Relaxed structures: amorphous SiO2/HfO2 with an oxide layer of 50% B and 50% Na

Each slab has the added oxide between SiO2 below and HfO2 above. Learned potentials melted, quenched and relaxed it. DFT then relaxed only its middle, for up to 12 steps.

A slab (B4Hf24Na4O104Si24), relaxed in r2SCAN:
160
Lattice="10.5 0 0 0 10.5 0 0 0 29" pbc="T T F"
O 7.549 8.555 5.497
O 10.416 8.448 5.633
O 9.002 6.321 5.678
O 5.518 10.246 5.841
O 6.22 2.295 6.028
Si 8.935 7.883 6.038
O 3.552 1.296 6.138
O 8.865 1.651 6.221
O 2.268 9.375 6.25
O 2.024 6.709 6.29
O 0.997 1.225 6.367
O 0.493 4.634 6.436
Si 5.123 1.172 6.518
O 8.237 4.099 6.488
Si 1.264 8.144 6.537
Si 6.49 9.203 6.575
Si 7.66 2.62 6.74
Si 9.44 5.14 6.706
Si 2.34 0.419 6.772
Si 10.136 1.412 7.191
Si 1.809 5.321 7.157
O 5.609 8.139 7.431
O 3.163 4.462 7.459
O 8.773 8.165 7.646
O 7.305 10.165 7.624
O 9.89 0.076 8.07
O 0.75 8.021 8.086
O 5.156 1.197 8.156
O 10.246 2.674 8.22
O 9.471 5.821 8.184
O 7.465 2.416 8.344
Si 8.641 9.618 8.348
O 2.434 0.303 8.382
O 1.423 5.681 8.71
O 5.323 3.706 8.856
Si 4.047 4.688 8.851
O 4.529 6.225 8.862
Si 0.167 6.698 8.882
Si 5.025 7.752 8.907
Si 6.013 2.256 9.053
O 3.753 8.69 9.323
Si 2.818 9.953 9.715
Si 10.172 2.854 9.872
O 8.374 9.131 9.877
O 6.07 7.984 10.082
O 3.328 4.352 10.28
O 1.124 2.367 10.427
O 9.791 4.322 10.402
O 9.018 1.87 10.475
O 10.434 6.872 10.45
O 6.315 1.936 10.599
O 8.003 6.362 10.595
O 1.635 9.291 10.625
O 3.298 0.724 10.662
Si 7.56 7.915 10.66
Si 9.441 5.746 11.18
Si 2.159 1.626 11.428
Si 7.723 1.874 11.441
Si 3.854 3.99 11.746
O 9.947 9.406 12.05
Si 1.038 9.587 12.114
O 7.746 0.45 12.232
O 7.58 8.35 12.232
O 2.979 2.765 12.281
O 1.343 0.662 12.419
O 4.942 4.677 12.55
O 7.782 2.834 12.72
O 9.486 5.698 12.735
Si 8.505 9.577 12.719
O 1.585 8.642 13.308
Na 7.167 5.011 13.416
Hf 8.305 1.539 14.29
Na 0.385 6.407 14.317
O 8.603 9.96 14.265
B 1.718 9.034 14.673
O 10.236 1.836 14.875
O 2.526 10.127 14.873
O 8.76 3.71 15.214
O 6.996 1.561 15.632
O 0.801 4.475 15.639
O 1.027 8.373 15.616
Si 10.277 3.219 15.7
O 6.632 4.65 15.682
Na 3.787 3.499 15.802
B 7.662 3.917 16.048
B 2.495 0.329 16.05
Na 9.291 9.042 16.081
O 2.316 1.667 16.154
O 4.367 5.426 16.976
B 3.795 6.623 17.228
O 4.484 7.774 17.216
O 10.308 2.981 17.346
O 2.445 10.16 17.273
O 7.735 3.468 17.365
O 5.179 2.938 17.515
O 2.377 6.596 17.471
O 7.702 10 17.469
O 5.157 10.312 17.521
O 10.242 6.729 17.57
Hf 6.457 1.315 17.65
Hf 1.05 5.052 17.672
O 7.2 6.718 17.66
O 10.494 10.242 17.704
Hf 6.191 4.934 17.833
Hf 1.194 8.421 17.903
Hf 1.276 1.443 18.029
Hf 6.279 8.535 17.974
O 2.284 3.575 18.201
O 7.928 1.492 19.075
Hf 8.861 6.717 19.143
Hf 3.835 10.053 19.136
Hf 9.015 10.157 19.127
Hf 4.008 3.026 19.183
Hf 9.005 3.235 19.158
O 2.712 1.309 19.33
O 2.46 8.675 19.307
O 10.483 4.836 19.411
O 7.872 4.914 19.358
O 7.866 8.45 19.401
O 5.134 4.699 19.536
O 10.346 8.405 19.514
O 5.255 1.402 19.576
O 10.421 1.562 19.577
O 5.283 8.679 19.631
O 4.011 3.184 21.247
O 9.263 3.187 21.237
O 4.012 6.681 21.246
O 9.263 6.68 21.236
O 4.016 10.181 21.244
O 9.266 10.179 21.236
O 1.291 3.175 21.438
O 6.538 3.18 21.441
O 1.291 6.675 21.44
O 6.54 6.678 21.442
O 1.293 10.176 21.435
O 6.54 10.178 21.437
Hf 0.181 1.425 21.72
Hf 5.428 1.428 21.73
Hf 0.177 4.926 21.723
Hf 5.426 4.93 21.732
Hf 0.18 8.425 21.721
Hf 5.429 8.429 21.73
Hf 2.761 3.175 22.83
Hf 8.015 3.179 22.824
Hf 2.763 6.675 22.83
Hf 8.017 6.677 22.825
Hf 2.763 10.175 22.828
Hf 8.017 10.177 22.822
O 4.059 1.429 23.202
O 9.31 1.431 23.19
O 4.056 4.93 23.205
O 9.309 4.931 23.197
O 4.058 8.428 23.201
O 9.311 8.427 23.192
O 1.616 1.423 23.252
O 6.871 1.428 23.251
O 1.615 4.923 23.253
O 6.869 4.928 23.255
O 1.616 8.427 23.252
O 6.87 8.43 23.253

A slab (B4Hf24Na4O104Si24), relaxed in r2SCAN:
160
Lattice="10.5 0 0 0 10.5 0 0 0 28" pbc="T T F"
O 5.884 4.93 5.136
O 6.747 2.186 5.222
O 7.482 9.965 5.288
O 4.007 6.961 5.42
O 6.456 7.503 5.434
O 4.28 2.982 5.585
O 2.08 8.963 5.628
O 2.395 1.121 5.704
Si 5.82 3.424 5.791
O 1.711 3.65 5.788
O 1.597 6.34 5.757
Si 5.43 6.338 5.863
Si 7.099 0.85 6.088
Si 2.645 7.499 6.11
O 8.898 7.745 6.146
Si 7.484 8.54 6.1
Si 2.865 2.581 6.225
O 9.919 5.189 6.207
Si 1.023 4.974 6.399
Si 1.762 10.338 6.459
O 0.201 0.15 6.788
O 5.765 0.5 6.988
Si 9.241 6.435 7.037
O 8.332 1.097 7.108
O 6.34 3.605 7.332
O 5.428 6.012 7.478
O 7.07 8.876 7.648
O 7.943 5.783 7.728
O 2.886 7.628 7.714
O 3.097 2.569 7.824
Si 9.657 0.679 7.918
O 2.472 10.2 7.902
O 1.308 4.886 8.001
Si 6.574 5.019 8.115
O 10.321 6.966 8.158
Si 6.027 9.979 8.238
Si 3.154 8.936 8.636
O 10.076 2.051 8.713
Si 2.281 3.732 8.81
O 4.735 9.194 8.766
O 9.402 10.111 9.151
O 9.713 4.618 9.377
O 6.603 0.344 9.486
Si 10.162 6.162 9.57
O 6.514 5.043 9.72
Si 10.181 3.167 9.839
O 3.362 4.385 9.812
O 1.297 3.148 9.991
O 2.899 8.664 10.169
O 1.059 6.326 10.362
O 8.938 6.753 10.425
O 5.94 2.77 10.48
Si 9.676 9.823 10.742
Si 6.249 1.233 10.788
O 0.587 9.104 10.86
O 9.215 2.87 11.106
Si 6.21 4.254 11.113
Si 2.069 9.1 11.443
O 4.939 0.639 11.504
B 8.848 1.622 11.509
Si 3.338 4.207 11.453
O 9.862 0.713 11.558
O 8.701 8.9 11.648
O 7.57 1.208 11.747
O 4.804 4.788 11.796
O 2.465 0.036 12.048
O 3.227 2.657 11.967
Si 1.299 6.444 11.958
Si 8.898 7.285 11.955
O 7.238 4.279 12.328
O 2.229 5.13 12.266
Si 3.652 1.134 12.354
O 2.175 7.774 12.403
O 10.327 6.686 12.611
O 7.709 6.885 12.904
Na 4.085 7.178 13.538
O 3.937 1.033 13.944
Na 7.009 8.871 13.913
O 4.789 9.269 13.912
Hf 7.385 5.221 14.154
B 3.896 10.101 14.37
O 5.545 5.715 14.551
Na 0.124 0.461 14.938
O 8.673 9.886 15.023
Na 5.516 2.367 15.13
O 2.803 9.838 15.169
O 7.518 3.597 15.34
O 8.56 6.221 15.425
O 3.552 6.309 15.634
B 4.881 5.985 15.726
O 9.365 1.439 16.725
O 4.492 3.681 16.735
B 8.933 6.126 16.702
O 6.666 8.619 16.718
Hf 7.993 10.081 16.734
O 6.763 1.267 16.89
O 5.578 6.091 16.904
O 1.492 1.183 16.964
O 1.331 8.14 17.005
Hf 8.112 2.908 17.124
Hf 2.602 9.837 17.128
O 1.741 4.551 17.185
O 9.166 4.844 17.27
O 3.985 0.817 17.445
Hf 2.609 6.51 17.394
Hf 2.927 2.741 17.516
O 9.186 7.178 17.54
O 3.838 8.35 17.743
Hf 5.744 7.948 18.286
O 9.378 9.894 18.304
Hf 0.055 1.145 18.431
Hf 5.282 4.687 18.496
Hf 0.024 8.224 18.538
Hf 5.551 1.275 18.561
Hf 0.238 4.466 18.569
O 9.461 2.859 18.759
O 6.741 3.03 18.787
O 3.776 5.92 18.826
O 1.435 2.804 19.02
O 1.05 6.379 18.963
O 1.401 9.908 18.953
O 6.382 9.914 18.991
O 4.154 2.864 19.063
O 6.627 6.276 19.075
O 5.46 8.111 20.648
O 0.211 1.124 20.651
O 5.462 1.121 20.653
O 0.207 4.611 20.661
O 5.458 4.611 20.655
O 0.209 8.11 20.651
O 2.735 1.114 20.842
O 7.985 1.117 20.849
O 2.731 8.108 20.839
O 7.982 8.116 20.846
O 2.732 4.61 20.855
O 7.983 4.614 20.858
Hf 1.615 2.861 21.141
Hf 6.867 2.865 21.143
Hf 1.615 6.358 21.14
Hf 6.867 6.364 21.138
Hf 1.62 9.862 21.128
Hf 6.87 9.866 21.136
Hf 4.201 1.111 22.232
Hf 9.455 1.115 22.236
Hf 4.203 4.609 22.238
Hf 9.451 4.613 22.244
Hf 4.2 8.108 22.228
Hf 9.451 8.114 22.233
O 0.243 2.861 22.615
O 5.491 2.863 22.612
O 0.242 6.366 22.612
O 5.491 6.363 22.604
O 0.243 9.866 22.595
O 5.491 9.862 22.6
O 3.052 2.857 22.667
O 8.303 2.864 22.672
O 3.053 6.364 22.664
O 8.302 6.369 22.666
O 3.052 9.859 22.653
O 8.304 9.865 22.664

A slab (B4Hf24Na4O104Si24), relaxed in r2SCAN:
160
Lattice="10.5 0 0 0 10.5 0 0 0 29" pbc="T T F"
O 0.84 8.941 5.481
O 9.098 7.178 5.723
O 3.725 9.862 5.744
O 5.346 7.885 5.8
O 6.382 10.398 5.935
O 1.665 0.791 6.048
O 8.989 4.465 5.986
O 8.192 1.866 6.141
O 2.261 3.598 6.212
O 4.191 5.452 6.176
O 6.791 5.821 6.201
Si 2.143 9.735 6.185
Si 9.937 8.491 6.26
O 8.937 9.77 6.35
Si 5.168 9.394 6.368
Si 8.383 5.905 6.47
Si 7.77 0.373 6.649
Si 5.375 6.476 6.599
Si 1.586 2.216 6.81
Si 9.028 3.075 6.838
O 0.037 2.566 7.016
Si 2.922 4.879 7.004
O 1.899 6.135 7.243
O 2.336 8.826 7.546
O 10.449 7.977 7.715
Si 1.474 7.513 8.023
O 5.347 9.317 7.996
O 8.534 5.994 8.095
O 7.542 0.557 8.244
O 2.355 1.893 8.197
O 5.153 6.781 8.196
O 8.458 3.424 8.335
O 3.437 4.273 8.435
Si 5.214 8.133 9.111
Si 2.932 2.97 9.25
Si 8.52 4.809 9.206
O 1.426 7.045 9.592
Si 7.154 10.331 9.675
O 10.013 5.129 9.836
O 6.594 8.767 9.828
O 3.977 1.884 9.874
O 0.671 9.904 10.137
O 4.094 8.21 10.271
O 6.366 1.029 10.435
O 7.556 4.807 10.417
O 2.039 3.445 10.512
Si 0.162 6.465 10.463
O 9.577 7.693 10.553
O 8.519 10.176 10.551
Si 9.8 9.26 10.809
Si 5.169 2.002 10.931
O 5.393 3.606 10.857
Si 6.43 4.622 11.521
O 5.917 6.146 11.695
Si 1.212 10.277 11.658
Si 3.973 8.789 11.812
O 1.33 1.343 11.941
Si 1.527 2.936 11.968
O 0.591 6.169 12.012
O 2.53 9.463 12.041
O 5.117 9.857 12.132
O 0.19 3.817 12.258
O 10.337 9.645 12.342
O 4.815 1.645 12.468
B 0.559 5.046 12.779
O 6.934 3.94 12.89
O 4.193 7.597 12.899
B 5.261 0.43 13.052
Si 5.648 6.909 13.105
O 2.47 3.308 13.247
Na 7.931 10.285 13.295
O 6.848 7.933 13.513
O 1.065 5.066 14.072
O 5.818 0.374 14.232
O 5.616 5.712 14.189
B 2.008 4.035 14.376
Si 6.878 4.618 14.389
O 8.353 5.251 14.542
B 7.471 7.96 14.778
O 8.633 8.754 14.799
Na 4.456 2.271 15.028
O 6.35 3.698 15.564
O 2.541 3.826 15.564
Na 4.179 5.409 15.833
O 7.015 7.29 15.822
Hf 9.6 5.478 16.059
O 0.013 7.36 16.098
Si 9.649 8.771 16.115
O 0.201 9.971 16.23
O 10.484 3.819 16.294
Na 6.265 0.339 16.916
O 4.871 2.262 17.307
O 8.552 8.754 17.351
O 7.743 2.091 17.547
O 8.174 5.322 17.471
O 2.783 8.935 17.53
Hf 1.478 3.812 17.649
O 2.784 5.54 17.566
O 5.532 5.505 17.627
O 5.605 8.821 17.646
O 2.141 1.859 17.66
Hf 6.354 3.536 17.68
Hf 6.655 7.212 17.868
Hf 1.645 7.259 17.908
Hf 1.381 10.483 17.892
O 0.245 5.752 18.095
O 10.188 0.472 18.815
O 0.449 8.594 18.76
O 10.283 3.433 18.967
Hf 3.872 1.943 19.077
Hf 8.853 1.937 19.133
Hf 4.22 9.042 19.13
Hf 9.187 5.171 19.236
Hf 4.102 5.441 19.216
Hf 9.109 9.172 19.241
O 5.011 0.334 19.271
O 5.103 3.646 19.382
O 2.546 3.78 19.539
O 5.21 7.18 19.487
O 8.095 7.204 19.498
O 2.507 0.129 19.614
O 7.759 3.748 19.616
O 2.6 7.129 19.635
O 7.841 0.178 19.692
O 3.739 1.945 21.298
O 8.987 1.956 21.29
O 8.99 5.442 21.289
O 3.74 5.451 21.296
O 3.737 8.948 21.297
O 8.985 8.944 21.289
O 1.213 1.95 21.484
O 6.461 1.95 21.484
O 6.464 5.448 21.482
O 1.216 5.45 21.489
O 1.21 8.95 21.483
O 6.459 8.95 21.485
Hf 2.33 0.199 21.78
Hf 7.576 0.199 21.772
Hf 2.333 3.699 21.78
Hf 7.584 3.699 21.775
Hf 2.332 7.2 21.782
Hf 7.579 7.199 21.772
Hf 4.998 1.947 22.88
Hf 10.245 1.949 22.873
Hf 5 5.447 22.878
Hf 10.245 5.446 22.875
Hf 4.995 8.947 22.881
Hf 10.243 8.947 22.873
O 8.953 0.2 23.238
O 3.709 3.7 23.25
O 8.955 7.196 23.241
O 0.893 0.198 23.302
O 3.704 0.198 23.252
O 6.146 0.199 23.304
O 0.898 3.697 23.304
O 6.151 3.698 23.302
O 8.956 3.701 23.25
O 0.895 7.2 23.305
O 3.707 7.2 23.253
O 6.149 7.197 23.301

A slab (B4Hf24Na4O104Si24), relaxed in r2SCAN:
160
Lattice="10.5 0 0 0 10.5 0 0 0 29" pbc="T T F"
O 9.739 0.756 5.472
O 1.187 9.284 5.601
O 9.006 8.667 5.799
O 8.738 3.546 5.898
O 8.251 6.157 5.883
Si 10.173 9.781 6.058
O 3.973 8.956 6.2
O 6.047 0.08 6.316
O 2.245 6.961 6.258
Si 9.345 2.083 6.382
O 5.645 2.652 6.408
O 3.972 4.904 6.407
O 6.487 8.022 6.47
Si 2.411 8.58 6.473
Si 8.047 7.609 6.596
Si 8.325 4.835 6.82
O 3.032 2.526 6.926
Si 5.438 9.182 6.876
O 0.265 2.458 7.048
Si 4.377 3.445 7.04
Si 6.451 1.424 7.12
O 8.058 1.578 7.242
Si 2.793 5.747 7.187
Si 1.647 2.975 7.681
O 1.712 4.614 7.658
O 6.914 4.845 7.667
O 10.213 9.863 7.679
O 9.506 5.06 7.933
O 2.159 9.079 8.009
O 8.411 7.379 8.205
O 3.34 6.514 8.499
O 5.422 9.258 8.519
O 4.755 3.789 8.6
O 0.404 7.352 8.602
Si 0.667 8.96 8.623
O 5.941 1.275 8.653
Si 9.608 6.411 8.831
Si 6.05 4.673 9.048
O 1.731 2.239 9.11
Si 6.119 10.404 9.503
O 5.384 5.927 9.893
O 7.064 3.911 10.046
Si 3.787 6.351 10.027
O 7.702 10.397 9.986
O 0.284 9.365 10.083
O 9.833 1.698 10.175
O 9.495 6.087 10.405
Si 0.928 1.954 10.479
O 2.879 5.158 10.645
Si 8.657 0.837 10.94
O 3.443 7.693 10.884
O 5.292 10.441 10.877
O 1.469 0.685 11.343
O 1.249 3.19 11.417
Si 7.365 3.527 11.585
Si 0.503 9.896 11.563
O 7.69 1.923 11.689
Si 2.041 4.51 11.853
Si 9.619 5.705 12.008
O 9.504 10.403 12.017
O 8.633 4.357 12.14
Si 4.73 0.165 12.343
O 0.758 5.39 12.325
O 5.939 3.803 12.377
Si 2.84 8.194 12.352
O 1.255 8.743 12.388
O 4.259 1.703 12.575
O 3.624 9.591 12.678
O 3.226 4.094 12.93
Si 4.584 3.227 13.079
O 9.268 6.754 13.111
O 2.968 7.089 13.444
O 5.827 0.052 13.598
Na 4.906 6.713 14.247
Na 0.871 6.76 14.178
O 6.475 8.279 14.328
B 6.449 9.55 14.499
O 4.979 3.089 14.671
O 10.38 2.464 14.83
Na 8.072 6.869 14.906
B 10.414 3.641 15.206
Hf 5.199 1.238 15.346
O 6.786 10.353 15.612
O 10.452 4.844 15.662
O 3.515 0.478 15.808
O 6.397 5.229 15.834
Na 10.179 0.564 15.936
O 3.962 5.312 15.904
B 5.164 4.76 16.161
O 5.735 1.549 17.212
O 2.009 8.724 17.308
O 8.732 6.216 17.395
O 8.426 8.866 17.393
O 1.638 3.595 17.536
O 5.164 4.074 17.469
O 1.575 6.165 17.51
O 8.751 0.984 17.648
O 8.729 3.69 17.58
O 5.128 9.278 17.617
Hf 3.249 10.195 17.611
Hf 3.146 4.981 17.73
Hf 7.187 4.97 17.711
Hf 7.111 10.359 17.743
Hf 10.395 5.069 17.823
O 1.272 0.585 18.028
O 6.685 6.617 18.811
O 3.533 1.363 18.885
O 3.64 6.6 18.875
Hf 1.715 7.696 18.927
Hf 8.555 7.694 18.892
B 0.347 0.155 18.97
Hf 5.261 2.479 19.009
Hf 8.651 2.329 19.09
Hf 1.714 2.402 19.117
Hf 5.149 7.955 19.109
O 10.374 6.727 19.199
O 6.867 1.272 19.391
O 0.119 9.364 19.381
O 3.412 3.825 19.489
O 6.918 3.849 19.458
O 10.464 3.838 19.505
O 3.361 9.1 19.544
O 6.96 9.092 19.519
O 10.405 1.256 19.681
O 1.663 2.718 21.171
O 5.188 2.719 21.173
O 8.676 2.716 21.176
O 1.678 7.968 21.169
O 5.198 7.97 21.166
O 8.688 7.967 21.171
O 1.68 5.244 21.369
O 5.186 5.245 21.369
O 8.682 5.247 21.375
O 1.679 10.496 21.362
O 5.184 10.497 21.36
O 8.682 10.497 21.369
Hf 3.432 9.387 21.646
Hf 6.934 9.383 21.65
Hf 3.431 4.138 21.653
Hf 6.934 4.132 21.662
Hf 10.428 4.131 21.659
Hf 10.43 9.382 21.652
Hf 1.675 1.469 22.754
Hf 5.18 1.468 22.754
Hf 8.678 1.469 22.761
Hf 1.684 6.721 22.755
Hf 5.189 6.723 22.754
Hf 8.686 6.723 22.761
O 3.422 2.768 23.121
O 6.928 2.765 23.139
O 10.421 2.766 23.137
O 3.439 8.021 23.118
O 6.939 8.019 23.129
O 10.435 8.018 23.132
O 3.429 0.328 23.172
O 6.926 0.323 23.177
O 10.431 0.323 23.179
O 3.435 5.581 23.178
O 6.933 5.577 23.186
O 10.437 5.575 23.183

A slab (B4Hf24Na4O104Si24), relaxed in r2SCAN:
160
Lattice="10.5 0 0 0 10.5 0 0 0 28" pbc="T T F"
O 0.157 7.94 5.244
O 8.508 2.124 5.277
O 2.84 7.321 5.327
O 8 7.351 5.287
O 0.565 1.267 5.431
O 2.162 9.77 5.441
O 5.884 2.443 5.516
O 5.411 6.386 5.492
O 3.276 1.653 5.647
O 7.429 4.682 5.645
O 9.048 9.944 5.642
Si 1.643 8.293 5.824
Si 9.534 1 5.909
Si 9.2 8.319 5.893
Si 7.337 3.072 5.95
Si 6.974 6.236 5.963
Si 1.981 0.748 6.056
Si 3.934 6.487 6.186
O 3.195 5.057 6.411
Si 4.66 1.943 6.466
O 4.979 0.571 7.282
O 1.437 8.235 7.421
O 9.583 1.3 7.513
O 9.196 7.953 7.496
O 7.467 2.858 7.558
O 4.41 3.12 7.555
O 7.012 6.582 7.564
O 4.149 7.168 7.627
O 1.915 0.639 7.702
Si 3.121 4.091 7.699
O 1.792 3.168 7.831
O 7.395 0.229 8.128
Si 8.22 1.629 8.316
Si 5.835 0.018 8.534
Si 8.152 7.243 8.524
O 5.537 8.946 8.735
Si 1.863 1.843 8.793
Si 4.286 8.004 8.985
Si 1.565 8.303 8.985
O 3.359 4.792 9.136
O 3.014 8.985 9.323
O 8.775 6.026 9.432
O 1.642 6.767 9.488
O 7.802 8.362 9.646
O 3.089 1.759 9.773
O 0.56 1.888 9.806
O 8.475 2.147 9.764
O 0.411 9.043 9.817
O 5.597 0.624 10.048
Si 2.875 5.95 10.124
O 4.196 6.939 10.234
Si 8.705 5.72 11.034
Na 3.15 0.07 11.249
Si 8.329 2.656 11.263
O 8.088 4.253 11.324
Si 7.822 8.422 11.268
Si 0.602 1.735 11.407
Na 3.897 3.124 11.384
Si 0.26 9.201 11.423
O 2.316 5.257 11.467
Si 6.132 0.508 11.597
O 10.2 5.854 11.653
O 7.745 6.859 11.727
O 0.715 0.177 11.835
O 7.116 1.767 11.798
O 9.231 8.988 11.836
O 6.724 9.495 11.772
O 9.704 2.284 12.012
O 1.875 2.316 12.219
O 1.315 8.284 12.215
Si 1.038 5.451 12.489
O 4.882 0.708 12.65
O 0.632 4.162 13.363
O 1.478 6.473 13.641
B 1.341 7.832 13.563
Si 1.836 3.068 13.705
O 3.196 3.899 13.769
O 6.073 3.77 13.864
B 5.176 1.18 14.01
O 6.502 1.446 14.195
B 6.86 2.789 14.389
O 1.189 8.54 14.65
O 1.294 2.094 14.838
Na 0.021 10.458 14.756
Na 9.344 4.765 14.907
Hf 4.629 4.869 14.906
O 5.218 6.684 14.855
O 4.269 1.413 14.954
O 7.984 2.984 15.127
O 3.308 5.739 16.288
O 5.68 4.062 16.474
O 10.127 6.19 16.473
O 5.913 9.126 16.466
O 9.952 1.07 16.606
O 10.066 8.93 16.627
O 2.924 3.204 16.73
Hf 4.811 7.455 16.706
Hf 1.005 7.593 16.679
O 2.975 8.464 16.711
O 9.978 3.583 16.787
O 6.492 1.35 16.894
Hf 4.696 2.19 16.894
Hf 1.083 2.339 16.895
Hf 8.315 2.17 17.009
O 6.764 6.717 17.224
O 1.482 0.657 17.971
O 4.395 0.644 18.089
Hf 3.019 4.82 18.12
B 7.744 7.144 18.083
Hf 6.352 10.084 18.074
Hf 10.079 10.126 18.131
Hf 10.138 5.049 18.166
O 1.402 6.072 18.238
Hf 6.356 4.888 18.268
Hf 2.975 9.729 18.267
O 8.259 0.501 18.357
O 4.662 6.013 18.392
O 7.976 3.443 18.543
O 7.934 8.421 18.542
O 1.194 3.507 18.643
O 1.142 8.67 18.637
O 4.736 3.405 18.678
O 8.347 6.038 18.652
O 4.729 8.669 18.704
O 2.93 4.568 20.316
O 6.427 4.575 20.314
O 9.929 4.569 20.311
O 2.931 9.816 20.315
O 6.428 9.824 20.311
O 9.925 9.819 20.312
O 2.928 2.039 20.508
O 6.427 2.047 20.506
O 9.929 2.042 20.508
O 2.928 7.289 20.509
O 6.428 7.297 20.512
O 9.928 7.292 20.503
Hf 1.179 3.156 20.797
Hf 4.677 3.159 20.797
Hf 8.178 3.16 20.794
Hf 1.179 8.405 20.794
Hf 4.676 8.408 20.799
Hf 8.179 8.41 20.795
Hf 2.927 0.57 21.899
Hf 6.427 0.573 21.896
Hf 9.927 0.571 21.897
Hf 2.927 5.819 21.901
Hf 6.427 5.823 21.9
Hf 9.927 5.822 21.895
O 1.178 1.717 22.326
O 4.677 1.719 22.323
O 8.177 1.72 22.321
O 1.178 4.526 22.268
O 4.679 4.527 22.272
O 8.178 4.528 22.268
O 1.175 6.968 22.323
O 4.676 6.969 22.327
O 8.181 6.97 22.322
O 1.176 9.775 22.266
O 4.679 9.777 22.272
O 8.178 9.778 22.27

A slab (B4Hf24Na4O104Si24), relaxed in r2SCAN:
160
Lattice="10.5 0 0 0 10.5 0 0 0 29" pbc="T T F"
O 2.934 7.616 5.379
O 2.021 5.082 5.532
O 2.283 10.496 5.747
O 10.009 3.853 5.898
O 4.697 5.555 5.937
Si 3.159 6.142 6.063
O 1.854 2.555 6.152
O 7.084 4.106 6.153
Si 1.091 3.98 6.331
Si 2.674 8.983 6.261
O 6.705 0.15 6.511
Si 2.622 1.268 6.731
O 4.266 1.364 6.718
Si 8.585 3.684 6.744
O 9.384 10.019 6.707
Si 6.032 5.204 6.827
O 4.204 9.258 6.838
Si 5.177 0.056 7.117
O 8.49 2.088 7.088
O 6.965 6.523 7.08
O 1.292 8.655 7.092
Si 8.154 0.487 7.239
O 9.471 7.399 7.311
Si 10.236 8.835 7.503
O 2.877 6.383 7.65
O 1.141 4.42 7.897
O 8.774 4.814 7.924
Si 8.352 6.4 7.943
O 2.164 1.002 8.29
O 5.543 4.683 8.3
Si 2.068 5.465 8.713
O 5.476 10.496 8.68
O 8.065 0.122 8.817
O 10.206 9.215 9.084
O 3.221 4.615 9.434
O 8.03 6.755 9.464
Si 4.794 4.819 9.706
O 1.171 6.309 9.732
Si 2.354 1.075 9.946
Si 9.025 9.958 9.927
Si 5.208 0.325 10.201
O 3.926 1.29 10.244
O 5.05 6.224 10.527
O 2.04 10.039 10.489
O 5.333 3.687 10.726
O 1.623 2.217 10.843
O 9.649 0.558 10.902
Si 8.321 7.272 10.945
O 8.244 8.903 10.902
O 4.946 9.395 10.937
O 6.356 1.048 11.098
Si 0.771 6.335 11.307
O 9.747 6.826 11.486
O 0.806 4.835 11.918
O 1.619 7.657 11.881
Si 1.903 9.266 11.912
O 3.057 4.031 11.959
Si 5.638 6.381 12.041
O 7.219 6.708 11.972
Si 1.537 3.322 12.193
Si 4.578 3.712 12.183
Si 10.167 0.759 12.419
Si 4.76 9.2 12.53
O 10.435 2.373 12.597
Si 6.06 1.342 12.684
O 0.818 10.141 12.746
O 4.744 2.272 12.899
O 5.287 5.04 12.92
O 5 7.639 12.851
O 3.209 9.508 12.884
O 5.722 10.31 13.285
O 7.185 2.207 13.374
O 9.143 0.522 13.63
O 1.919 2.967 13.777
Na 7.817 9.176 13.9
O 9.244 4.477 14.079
Hf 8.925 2.532 14.224
B 9.889 5.454 14.714
O 9.4 6.74 14.926
Na 2.198 10.495 14.968
O 0.672 5.328 15.302
Na 5.026 6.091 15.269
O 6.528 7.877 15.288
Hf 1.909 3.401 15.68
O 10.458 2.566 15.855
O 8.201 2.26 16.13
O 2.097 8.476 16.112
O 3.25 4.788 16.222
O 3.035 1.799 16.285
Hf 0.544 7.225 16.251
O 9.589 8.784 16.307
Hf 7.856 7.307 16.426
O 7.56 5.25 16.49
B 9.369 2.662 16.713
B 9.166 9.706 17.244
Na 6.348 2.225 17.395
O 7.841 9.4 17.63
O 9.754 6.436 17.75
O 9.834 0.237 17.762
O 1.673 3.363 17.901
O 9.39 3.358 17.906
O 1.722 6.722 17.868
O 4.332 6.786 18.008
Hf 2.986 8.522 18.022
Hf 3.237 5.107 18.174
Hf 2.946 1.719 18.285
Hf 8.207 5.114 18.321
O 2.115 10.35 18.321
O 7.127 6.863 18.373
O 4.433 3.527 18.665
B 7.221 9.888 18.797
O 6.712 0.611 18.948
O 4.718 9.196 18.883
O 10.3 8.594 19.379
Hf 0.287 3.367 19.532
Hf 0.486 6.796 19.542
Hf 5.595 7.392 19.537
Hf 0.169 0.02 19.62
O 1.551 1.74 19.821
O 1.879 5.02 19.77
O 4.102 1.367 19.939
O 7.096 4.37 19.86
O 2.436 8.037 19.891
O 7.059 9.033 19.889
O 9.665 5.101 19.988
O 9.558 1.722 20.12
Hf 5.339 3.609 20.606
O 4.509 5.652 20.601
Hf 5.443 10.46 20.662
O 6.921 6.823 21.137
O 6.307 1.986 21.242
O 4.898 8.336 21.359
O 1.371 10.145 21.357
O 1.006 3.501 21.483
O 1.225 6.76 21.497
O 9.382 10.12 21.481
Hf 2.582 1.508 21.619
Hf 8.221 5.188 21.737
O 9.267 6.979 21.735
Hf 8.188 1.366 21.771
O 3.63 3.327 21.772
Hf 2.525 5.121 21.797
Hf 2.813 8.545 21.806
O 8.876 3.284 21.976
O 3.809 10.469 22.044
Hf 7.884 8.488 22.142
O 6.881 10.282 22.14
O 6.312 4.701 22.517
Hf 5.438 6.565 22.596
O 3.443 6.712 22.857
Hf 0.189 10.218 23.07
Hf 0.013 3.333 23.177
Hf 0.128 6.871 23.196
O 1.401 1.55 23.282
O 1.482 8.597 23.436
O 9.397 1.368 23.464
O 1.394 4.976 23.505
O 9.418 5.159 23.517
O 6.714 7.692 23.547
O 9.455 8.629 23.621
